Relaxed crystal structures

CuThNSe (P4/nmm), relaxed in r2SCAN+rVV10:
{"group": "P4/nmm", "origin": 2, "cell": {"a": 4.03, "c": 8.772}, "sites": [["Th", "2c", 0.25, 0.25, 0.1337], ["Cu", "2b", 0.75, 0.25, 0.5], ["Se", "2c", 0.25, 0.25, 0.6679], ["N", "2a", 0.75, 0.25, 0]]}

CuThNTe (P4/nmm), relaxed in r2SCAN+rVV10:
{"group": "P4/nmm", "origin": 2, "cell": {"a": 4.123, "c": 9.402}, "sites": [["Th", "2c", 0.25, 0.25, 0.1208], ["Cu", "2b", 0.75, 0.25, 0.5], ["Te", "2c", 0.25, 0.25, 0.6748], ["N", "2a", 0.75, 0.25, 0]]}

CuThNSe (R-3m), relaxed in r2SCAN+rVV10:
{"group": "R-3m", "cell": {"a": 4.01, "c": 31.511}, "sites": [["Th", "6c", 0, 0, 0.3799], ["Cu", "6c", 0, 0, 0.1926], ["Se", "6c", 0, 0, 0.1143], ["N", "6c", 0, 0, 0.3048]]}

CuThNS (P4/nmm), relaxed in r2SCAN+rVV10:
{"group": "P4/nmm", "origin": 2, "cell": {"a": 3.972, "c": 8.439}, "sites": [["Th", "2c", 0.25, 0.25, 0.1415], ["Cu", "2b", 0.75, 0.25, 0.5], ["S", "2c", 0.25, 0.25, 0.6589], ["N", "2a", 0.75, 0.25, 0]]}

CuThON (R3m), relaxed in r2SCAN+rVV10:
{"group": "R3m", "cell": {"a": 3.799, "c": 16.736}, "sites": [["Cu", "3a", 0, 0, 0], ["Th", "3a", 0, 0, 0.4952], ["N", "3a", 0, 0, 0.1074], ["O", "3a", 0, 0, 0.8909]]}
